Relaxed crystal structures

Li2MgPb (Fm-3m), relaxed in r2SCAN:
{"group": "Fm-3m", "cell": {"a": 6.766}, "sites": [["Li", "8c", 0.25, 0.25, 0.25], ["Mg", "4b", 0.5, 0.5, 0.5], ["Pb", "4a", 0, 0, 0]]}

Li2CaPb (Fm-3m), relaxed in r2SCAN:
{"group": "Fm-3m", "cell": {"a": 6.995}, "sites": [["Li", "8c", 0.25, 0.25, 0.25], ["Ca", "4b", 0.5, 0.5, 0.5], ["Pb", "4a", 0, 0, 0]]}

Na2CdPb (Fm-3m), relaxed in r2SCAN:
{"group": "Fm-3m", "cell": {"a": 7.464}, "sites": [["Na", "8c", 0.25, 0.25, 0.25], ["Cd", "4b", 0.5, 0.5, 0.5], ["Pb", "4a", 0, 0, 0]]}

Li2ZnPb (Fm-3m), relaxed in r2SCAN:
{"group": "Fm-3m", "cell": {"a": 6.573}, "sites": [["Li", "8c", 0.25, 0.25, 0.25], ["Zn", "4b", 0.5, 0.5, 0.5], ["Pb", "4a", 0, 0, 0]]}

Li2BaPb (Fm-3m), relaxed in r2SCAN:
{"group": "Fm-3m", "cell": {"a": 7.513}, "sites": [["Li", "8c", 0.25, 0.25, 0.25], ["Ba", "4b", 0.5, 0.5, 0.5], ["Pb", "4a", 0, 0, 0]]}

Li2CdPb (F-43m), relaxed in r2SCAN:
{"group": "F-43m", "cell": {"a": 6.917}, "sites": [["Li", "4b", 0.5, 0.5, 0.5], ["Li", "4d", 0.75, 0.75, 0.75], ["Cd", "4c", 0.25, 0.25, 0.25], ["Pb", "4a", 0, 0, 0]]}

Li2CdPb (R-3m), relaxed in r2SCAN:
{"group": "R-3m", "cell": {"a": 4.818, "c": 23.7}, "sites": [["Li", "3a", 0, 0, 0], ["Li", "3b", 0, 0, 0.5], ["Li", "6c", 0, 0, 0.2497], ["Cd", "6c", 0, 0, 0.37], ["Pb", "6c", 0, 0, 0.1206]]}

Li2BaPb (Pmmn), relaxed in r2SCAN:
{"group": "Pmmn", "origin": 2, "cell": {"a": 4.978, "b": 7.217, "c": 6.508}, "sites": [["Li", "4e", 0.25, 0.5483, 0.9017], ["Ba", "2b", 0.25, 0.75, 0.3896], ["Pb", "2a", 0.25, 0.25, 0.1998]]}

Li2CdPb (R3m), relaxed in r2SCAN:
{"group": "R3m", "cell": {"a": 4.858, "c": 23.902}, "sites": [["Pb", "3a", 0, 0, 0], ["Li", "3a", 0, 0, 0.1179], ["Cd", "3a", 0, 0, 0.2318], ["Li", "3a", 0, 0, 0.3568], ["Pb", "3a", 0, 0, 0.4814], ["Cd", "3a", 0, 0, 0.6139], ["Li", "3a", 0, 0, 0.7412], ["Li", "3a", 0, 0, 0.8674]]}
